Relaxed structures: amorphous In43Ge22Sn19Si16 oxide

A learned potential made each cell by melting and quenching, and DFT then relaxed it at 0 K.

A cell of the glass, with its volume free (Ge8In16O66Si6Sn7), relaxed in r2SCAN+rVV10:
103
Lattice="11.1215 0 0 0 11.1215 0 0 0 11.1215" pbc="T T T"
In 6.997 8.592 0.178
O 0.545 9.314 0.151
O 2.525 2.787 0.26
O 6.2 3.082 0.366
O 10.185 2.966 0.462
O 7.787 1.071 0.709
O 2.839 5.69 0.699
In 8.243 3.399 0.831
In 1.294 7.146 0.893
O 10.35 7.091 0.913
Si 8.718 10.883 0.858
O 8.152 5.463 1.035
Sn 3.974 10.31 1.041
O 10.229 0.294 1.126
O 4.721 1.105 1.086
Ge 0.558 10.509 1.434
O 2.114 0.169 1.512
In 4.825 6.312 1.539
O 2.842 8.575 1.56
Si 9.418 6.098 1.76
O 8.095 9.816 1.912
O 6.396 7.777 1.999
In 2.033 2.219 2.142
Sn 5.474 2.627 2.272
O 10.318 4.877 2.462
O 4.95 4.542 2.617
O 7.48 3.184 2.848
O 1.847 4.257 2.876
O 4.72 9.946 2.892
O 0.946 6.72 3.053
O 0.207 10.008 3.113
O 8.951 6.907 3.176
O 0.454 1.746 3.331
Si 0.563 5.128 3.294
O 3.722 2.299 3.38
Sn 7.454 8.636 3.461
O 4.128 6.861 3.553
In 3.007 8.684 3.67
O 6.031 1.429 3.929
Ge 10.8 0.433 4.059
O 9.068 0.749 4.203
In 3.515 4.223 4.199
In 10.777 8.025 4.227
O 9.085 9.157 4.514
Sn 7.783 2.228 4.578
O 6.678 6.974 4.612
Sn 5.018 11 4.675
O 0.251 4.826 4.839
O 3.114 10.503 4.827
In 8.39 5.731 4.939
Si 5.092 6.748 4.882
O 6.652 9.871 4.877
O 1.505 8.31 5.118
O 4.842 5.284 5.542
O 8.227 3.833 5.655
O 11.05 10.921 5.683
O 9.964 6.859 5.783
O 4.477 7.997 5.758
O 2.462 3.956 6.048
In 8.503 10.479 6.05
O 0.035 2.572 6.1
Si 0.793 4.01 6.152
O 7.449 1.2 6.309
In 1.715 9.974 6.291
O 5 0.303 6.762
O 5.792 3.148 7.079
O 7.933 6.054 7.138
O 1.978 0.714 7.28
Si 3.992 7.878 7.335
O 3.083 6.552 7.448
Ge 9.236 7.198 7.365
O 8.557 8.84 7.394
Sn 0.067 1.221 7.526
In 4.166 4.554 7.508
O 0.269 4.784 7.452
Ge 6.111 1.47 7.591
O 3.128 9.207 7.721
O 9.558 0.174 7.82
In 7.601 4.113 7.836
O 5.351 7.855 8.177
In 3.558 0.104 8.407
In 1.239 6.153 8.541
O 10.493 7.394 8.57
O 0.652 9.899 8.57
O 5.884 5.117 8.751
O 7.247 1.362 8.964
In 9.731 9.523 8.998
O 4.772 1.54 9.089
O 2.874 4.566 9.1
O 0.34 2.253 9.172
Ge 6.109 6.748 9.324
O 8.956 3.947 9.356
O 7.667 7.435 9.695
Ge 1.663 9.255 9.832
Ge 10.544 3.497 9.977
O 1.915 7.543 9.955
O 3.005 10.306 10.247
O 0.623 4.87 10.335
Sn 6.092 1.18 10.639
O 8.619 9.966 10.622
Ge 2.358 4.354 10.743
O 5.244 7.126 10.824
O 5.649 10.208 10.936

A cell of the glass, with its volume free (Ge8In16O66Si6Sn7), relaxed in r2SCAN+rVV10:
103
Lattice="10.9766 0 0 0 10.9766 0 0 0 10.9766" pbc="T T T"
O 10.436 9.925 0.044
O 3.96 1.324 0.063
O 5.106 4.974 0.062
O 2.962 7.047 0.32
O 1.34 1.093 0.771
Sn 8.194 2.306 0.79
O 7.321 5.952 0.911
In 0.31 8.178 0.94
In 2.934 2.787 1.132
O 4.713 9.535 1.114
Sn 8.713 10.332 1.222
In 9.283 5.542 1.259
In 3.029 10.797 1.276
O 7.297 0.73 1.549
O 0.29 6.036 1.527
O 3.01 4.779 1.678
O 2.055 9.068 1.661
O 9.843 1.376 1.785
Si 0.427 1.548 2.092
In 6.098 4.781 2.142
Sn 3.657 7.791 2.068
O 5.123 2.995 2.172
O 0.957 3.083 2.311
O 8.172 3.776 2.282
O 9.815 8.96 2.352
O 3.308 1.247 2.79
O 5.128 6.591 2.833
Sn 1.371 5.073 2.854
O 7.439 9.625 3.013
O 8.751 6.37 3.177
O 0.823 0.515 3.291
O 2.221 6.875 3.302
Ge 4.739 1.956 3.497
Sn 8.634 8.218 3.815
O 3.99 8.975 3.783
Sn 5.797 9.775 4.125
In 8.664 4.525 4.23
O 5.794 0.847 4.32
O 6.565 4.895 4.254
O 10.75 4.931 4.298
O 6.619 7.884 4.615
O 2.059 4.294 4.74
Ge 5.697 6.359 4.689
Si 0.37 10.769 4.65
O 9.726 10.714 4.768
O 4.37 2.93 4.944
O 0.91 9.257 4.952
O 4.077 5.708 5.094
In 2.473 7.832 5.094
Si 3.535 4.224 5.438
O 8.739 2.796 5.645
O 9.117 8.081 5.722
Ge 0.669 4.995 5.839
O 0.84 0.659 5.991
O 5.789 10.025 6.094
O 1.04 6.659 6.258
In 9.181 0.89 6.359
O 8.582 5.167 6.372
O 3.592 0.465 6.499
O 5.918 6.59 6.628
In 5.48 1.319 6.722
O 3.531 7.973 6.825
In 10.729 8.804 6.84
O 6.481 3.499 6.864
Si 8.091 3.684 6.887
O 0.509 3.767 7.011
O 3.363 4.062 7.034
Ge 2.08 0.102 7.2
In 7.988 6.964 7.238
Sn 5.349 8.56 7.317
O 7.396 0.848 7.371
O 1.553 9.465 7.757
O 9.9 10.603 7.926
In 5.181 4.647 8.061
O 9.777 7.529 8.195
O 7.131 8.653 8.189
O 8.801 3.332 8.294
In 1.944 3.152 8.432
O 4.767 2.429 8.571
O 1.803 1.032 8.664
In 2.735 7.842 8.819
O 6.935 5.654 8.899
O 3.717 5.937 9.027
In 7.97 10.515 8.962
O 10.553 5.237 9.144
O 4.42 9.131 9.083
Si 9.905 3.772 9.395
O 0.107 2.69 9.486
Si 10.46 6.822 9.473
O 5.938 0.046 9.703
O 0.931 7.504 9.741
In 10.96 0.584 9.825
Ge 5.381 1.695 10.066
O 8.894 0.948 10.297
O 2.557 3.899 10.285
Ge 6.385 6.145 10.467
O 6.589 2.797 10.637
Ge 5.675 9.35 10.562
O 5.523 7.589 10.71
Ge 3.381 5.417 10.78
O 9.614 7.107 10.813
O 7.502 9.369 10.821
O 9.216 3.859 10.87

A cell of the glass, with its volume free (Ge8In16O66Si6Sn7), relaxed in r2SCAN+rVV10:
103
Lattice="11.0589 0 0 0 11.0589 0 0 0 11.0589" pbc="T T T"
Ge 9.564 3.952 0.24
O 8.747 2.374 0.463
O 10.441 7.624 0.722
Ge 4.969 10.163 0.854
O 6.576 9.491 1.106
O 6.245 5.358 1.229
O 4.666 0.799 1.266
O 4.447 3.653 1.343
In 6.958 7.328 1.258
O 3.723 9.132 1.468
O 9.703 10.911 1.548
In 2.82 2.153 1.64
In 3.025 5.557 1.682
O 9.371 4.38 1.955
O 1.798 3.984 2.211
Si 10.251 7.796 2.317
O 7.298 0.862 2.355
Si 5.563 4.373 2.357
O 8.613 8.03 2.441
In 8.018 10.04 2.613
In 8.497 2.513 2.673
O 2.707 7.104 2.932
O 1.852 0.84 3.044
O 6.513 3.239 3.021
O 0.063 9 2.954
Sn 5.526 1.237 3.119
O 10.845 6.458 3.057
O 5.803 7.641 3.139
In 11.057 4.22 3.189
In 11.009 0.094 3.287
O 10.373 2.185 3.391
O 4.621 5.168 3.399
Sn 3.968 8.643 3.395
O 3.92 2.276 3.615
O 5.116 10.373 3.604
O 9.173 10.689 4.297
In 1.117 7.441 4.359
O 2.338 9.092 4.57
O 7.579 6.279 4.664
Sn 2.505 1.459 4.85
Ge 6.286 7.406 4.912
O 6.373 1.113 5.012
O 10.374 4.696 5.111
In 3.862 4.797 5.299
O 10.069 8.173 5.326
O 7.291 9.056 5.257
O 4.793 8.389 5.356
O 2.088 3.282 5.457
O 2.096 5.857 5.458
O 0.856 0.336 5.578
Ge 9.004 9.516 5.593
In 5.572 10.357 5.781
In 9.175 6.35 5.9
O 3.695 0.304 5.954
O 7.85 3.176 5.953
Ge 6.279 2.408 6.198
O 4.853 3.306 6.22
O 5.466 6.168 6.265
Sn 0.808 4.509 6.416
In 2.254 9.913 6.419
O 0.084 6.409 6.903
O 10.54 2.714 7.045
O 9.088 10.413 7.138
Ge 8.933 3.353 7.317
In 10.852 0.586 7.416
O 0.676 9.157 7.537
O 6.307 1.394 7.641
O 8.995 5.069 7.64
O 8.077 7.591 7.56
Si 5.148 6.163 7.863
O 5.964 9.796 7.86
O 3.795 5.266 7.963
Ge 0.581 7.514 8.137
O 3.264 9.563 8.185
O 1.758 0.996 8.278
O 1.278 4.247 8.339
O 4.925 7.578 8.629
Si 4.731 9.169 8.712
In 7.881 9.374 8.741
O 8.264 2.686 8.78
O 6.249 5.369 8.811
Si 6.943 1.758 9.096
Sn 8.131 6.273 9.069
O 1.882 6.869 9.101
Ge 2.589 5.243 9.291
O 10.273 7.492 9.284
O 10.582 1.192 9.473
Sn 1.226 2.504 9.604
O 7.567 0.354 9.73
In 2.288 10.623 9.795
O 2.923 3.592 10.037
O 5.944 2.48 10.086
O 9.427 9.684 10.186
O 4.581 9.971 10.162
O 7.416 7.717 10.269
In 5.133 4.274 10.45
Si 10.602 8.577 10.503
O 0.967 9.263 10.45
O 8.561 5.135 10.574
O 3.659 5.857 10.745
Sn 9.297 0.57 10.827
O 0.143 3.755 10.78
O 1.953 1.219 11.048

A cell of the glass, with its volume free (Ge8In16O66Si6Sn7), relaxed in r2SCAN+rVV10:
103
Lattice="10.8794 0 0 0 10.8794 0 0 0 10.8794" pbc="T T T"
O 7.371 3.596 0.257
In 8.731 5.213 0.541
O 1.48 0.301 0.614
O 6.719 6.095 0.581
O 0.902 8.736 0.742
Si 2.7 1.375 0.925
O 7.973 0.916 0.977
O 2.559 4.51 1.033
Sn 5.573 4.472 0.952
O 10.818 5.323 1.021
Ge 0.957 3.717 1.311
Ge 2.166 7.671 1.287
O 3.967 0.378 1.362
O 7.51 8.407 1.496
In 5.525 7.65 1.759
O 3.523 8.586 1.777
O 5.318 2.824 1.967
O 2.12 2.274 2.145
Sn 0.428 10.285 2.12
O 4.662 5.803 2.217
O 8.691 2.966 2.531
Ge 8.753 1.208 2.58
O 1.668 6.63 2.573
O 9.324 10.134 2.572
O 10.621 1.239 2.696
O 10.353 7.797 2.658
Ge 8.744 8.432 2.672
O 8.923 5.552 2.824
Ge 10.753 5.991 2.848
Ge 3.811 10.18 2.828
O 0.859 4.256 3.049
O 5.334 9.236 3.084
O 2.056 10.2 3.292
In 3.023 5.179 3.403
O 7.35 0.98 3.737
Sn 5.502 2.4 3.922
O 4.514 0.541 4.033
In 1.022 2.232 4.177
Sn 8.57 4.047 4.221
O 3.837 3.511 4.31
O 8.04 8.261 4.266
In 6.61 10.018 4.449
O 6.652 3.918 4.498
O 10.693 6.101 4.667
O 10.187 3.183 4.933
O 3.076 6.563 4.959
O 10.225 0.53 5.393
O 2.081 0.989 5.565
O 1.93 3.688 5.62
In 9.526 7.508 5.672
O 4.827 2.221 6.037
O 5.313 9.556 6.007
Si 3.51 3.391 6.082
O 5.596 6.868 6.069
O 7.911 10.232 6.081
In 0.205 4.606 6.198
Si 4.069 6.362 6.192
O 0.232 8.775 6.171
In 3.954 0.188 6.318
O 8.679 4.832 6.315
Si 8.919 0.569 6.366
O 4.236 4.793 6.608
Sn 0.825 10.728 6.592
O 8.159 1.939 6.674
O 2.445 9.501 6.918
In 6.899 5.751 7.204
O 0.471 6.397 7.237
O 8.236 7.467 7.233
Ge 1.545 7.914 7.182
In 6.727 8.934 7.335
O 3.224 7.089 7.497
O 3.173 2.815 7.694
O 10.748 3.148 7.733
O 9.69 0.031 7.75
Sn 8.75 3.379 7.957
O 4.932 0.398 8.191
O 6.749 3.877 8.168
In 5.177 2.495 8.322
O 1.235 0.543 8.476
O 6.093 7.302 8.671
O 0.93 8.187 8.879
In 1.486 2.654 9.021
O 7.55 9.853 9.202
O 9.18 4.824 9.295
In 10.75 6.246 9.294
In 4.177 7.837 9.301
Ge 8.961 0.01 9.354
O 1.72 4.907 9.395
O 8.478 1.763 9.522
O 3.152 9.561 9.792
Sn 1.202 9.948 9.855
O 4.434 4.726 10.137
In 4.823 10.774 10.231
O 5.943 1.676 10.256
In 7.461 7.944 10.254
O 3.12 1.978 10.381
O 10.139 10.289 10.44
Si 2.896 5.14 10.463
O 9.312 7.132 10.537
O 2.892 6.803 10.738
Si 7.415 2.015 10.817
O 5.493 8.782 10.755
O 0.349 2.807 10.862

A cell of the glass, with its volume free (Ge8In16O66Si6Sn7), relaxed in r2SCAN+rVV10:
103
Lattice="11.0069 0 0 0 11.0069 0 0 0 11.0069" pbc="T T T"
O 6.127 9.455 0.169
Ge 5.306 10.96 0.29
In 0.331 8.604 0.638
In 7.93 8.589 0.642
O 2.784 0.874 0.729
In 6.659 3.566 0.935
O 0.867 6.583 0.972
In 9.404 0.998 1.184
O 4.655 2.989 1.203
O 10.042 4.269 1.618
O 7.869 6.685 1.575
O 5.331 0.413 1.956
O 8.047 2.533 1.968
O 3.115 5.257 1.989
In 9.868 6.264 2.016
O 8.368 10.42 2.036
O 9.809 8.357 2.126
O 5.798 5.017 2.315
O 1.435 8.577 2.529
Ge 4.264 4.022 2.629
Sn 3.579 0.821 2.706
O 5.592 7.983 2.793
O 2.803 2.722 2.892
O 10.301 1.81 3.012
In 1.953 6.593 2.999
O 3.529 9.717 3.161
O 1.654 0.408 3.262
Ge 9.148 3.193 3.288
Sn 6.856 6.485 3.291
Sn 9.042 9.505 3.674
O 8.289 4.819 3.768
O 0.003 6.336 3.776
Si 4.451 8.523 3.764
Ge 1.629 9.746 3.801
In 1.075 2.256 4.122
O 5.132 3.31 4.07
O 3.509 7.266 4.289
O 7.859 8.056 4.392
O 10.69 3.82 4.473
O 10.89 9.753 4.497
O 4.22 0.731 4.725
O 8.22 2.462 4.725
Si 10.991 5.33 5.059
O 6.172 5.789 5.096
O 5.015 9.014 5.249
O 8.342 10.665 5.254
O 2.892 3.235 5.449
Sn 7.051 3.996 5.413
O 1.595 5.389 5.404
Ge 4.452 2.315 5.494
O 2.182 9.644 5.513
O 0.987 1.331 6.125
In 4.704 6.838 6.244
In 6.976 9.424 6.152
O 10.192 5.765 6.333
O 5.841 2.754 6.434
Si 2.482 4.494 6.427
In 8.644 1.445 6.528
In 0.34 10.223 6.515
Sn 3.782 10.308 6.598
O 3.685 5.304 7.005
O 3.607 1.36 7.075
O 8.287 3.655 7.065
O 6.407 7.621 7.174
Ge 1.955 1.948 7.492
O 1.614 3.696 7.567
O 3.534 8.211 7.604
O 5.472 10.118 7.601
O 10.106 0.36 7.666
O 0.269 8.409 7.745
O 8.455 8.946 7.754
O 7.394 0.948 8.051
O 2.091 10.238 8.062
O 5.995 5.145 8.183
O 8.54 6.303 8.24
In 10.614 6.278 8.259
Si 7.637 7.63 8.251
Ge 1.926 8.235 8.435
Sn 7.856 4.486 8.845
O 1.585 6.469 8.835
O 1.986 1.65 9.246
In 9.636 10.056 9.191
In 5.118 8.689 9.294
Si 7.394 1.3 9.59
Si 5.191 5.338 9.592
O 9.869 4.748 9.718
O 6.974 7.758 9.695
O 3.918 4.36 9.909
O 7.856 2.829 9.985
O 4.401 6.76 9.95
O 4.079 10.379 10.107
Sn 2.095 10.807 10.114
O 2.055 8.665 10.195
O 8.357 0.236 10.396
O 5.947 1.313 10.376
O 9.624 8.32 10.37
O 6.553 5.03 10.513
In 2.475 5.922 10.707
O 0.209 10.529 10.768
O 10.535 2.077 10.884
In 2.987 2.772 10.878
O 1.395 4.1 10.891
Ge 10.668 3.771 11.004

A cell of the glass, with its volume free (Ge8In16O66Si6Sn7), relaxed in r2SCAN+rVV10:
103
Lattice="11.1463 0 0 0 11.1463 0 0 0 11.1463" pbc="T T T"
O 8.008 4.542 0.143
O 1.483 0.502 0.223
In 3.052 10.396 0.396
O 7.924 1.794 0.713
Si 3.658 3.796 0.727
O 6.871 10.529 1.054
Sn 1.002 2.189 1.2
O 0.112 4.191 1.187
Ge 6.532 8.79 1.228
O 4.72 2.622 1.262
In 9.33 3.308 1.292
Sn 9.883 8.393 1.305
In 1.305 5.95 1.734
O 10.312 10.246 1.704
O 3.082 4.669 1.965
O 7.944 8.005 2.115
O 3.749 10.79 2.244
O 10.496 1.644 2.278
O 10.617 6.867 2.274
O 5.368 8.481 2.502
In 7.397 1.056 2.58
O 2.461 7.431 2.682
Si 10.225 0.159 2.926
O 2.047 2.163 2.873
O 7.948 3.25 2.972
In 4.041 1.603 3.068
O 8.817 0.151 3.68
O 5.779 0.678 3.674
O 0.746 5.153 3.675
Sn 4.922 9.959 3.738
In 2.265 3.897 4.056
O 0.214 10.947 4.051
O 8.602 5.563 4.203
Sn 7.695 7.651 4.154
O 4.165 3.212 4.405
Si 8.284 3.912 4.443
Sn 10.547 6.381 4.443
Ge 2.63 7.206 4.353
O 9.605 8.126 4.416
O 6.689 9.405 4.647
O 5.946 6.72 4.806
O 9.683 3.254 4.913
O 3.596 8.579 5.013
O 3.644 11.104 4.954
O 3.175 5.746 5.264
O 1.107 7.379 5.291
In 5.18 4.658 5.384
O 7.047 3.686 5.5
Ge 10.963 10.698 5.717
O 1.511 3.201 5.931
Ge 2.9 9.942 6.001
O 7.751 7.61 6.335
O 1.197 9.824 6.279
O 10.808 5.379 6.361
Si 6.171 7.198 6.42
O 10.867 1.132 6.632
Sn 10.65 3.35 6.638
In 7.333 9.782 6.62
O 9.499 10.244 6.564
O 7.571 0.685 6.832
In 1.507 6.145 6.958
O 5.668 5.843 7.095
O 5.523 8.507 7.131
O 5.039 0.785 7.411
O 4.573 3.464 7.365
Ge 9.213 0.848 7.462
In 6.508 2.349 7.571
Sn 2.6 2.971 7.578
O 9.029 2.654 7.651
O 3.407 9.928 7.681
O 2.487 4.869 8.276
Si 3.95 0.193 8.38
O 0.657 2.931 8.392
O 2.669 1.228 8.55
O 1.272 7.494 8.626
O 9.708 8.283 8.573
In 4.781 5.087 8.788
O 6.857 4.215 8.94
O 7.297 9.471 8.86
O 3.944 6.972 9.001
O 0.865 10.165 9.015
O 9.455 0.32 9.147
O 9.943 5.087 9.233
In 5.081 8.746 9.233
O 7.687 6.793 9.343
Ge 0.072 8.694 9.332
Si 8.32 8.288 9.427
In 0.426 0.923 9.513
O 6.525 1.585 9.565
Ge 8.259 5.13 9.609
O 4.393 10.715 9.843
Ge 2.471 7.186 9.956
In 0.493 4.249 10.106
In 7.741 0.122 10.399
O 10.759 2.354 10.794
O 4.69 4.464 10.764
O 1.788 5.837 10.813
O 5.972 8.051 10.94
O 3.047 8.519 10.851
O 8.652 8.893 10.91
In 6.397 3.078 10.984
O 0.137 8.131 11
O 2.375 3.14 11.067
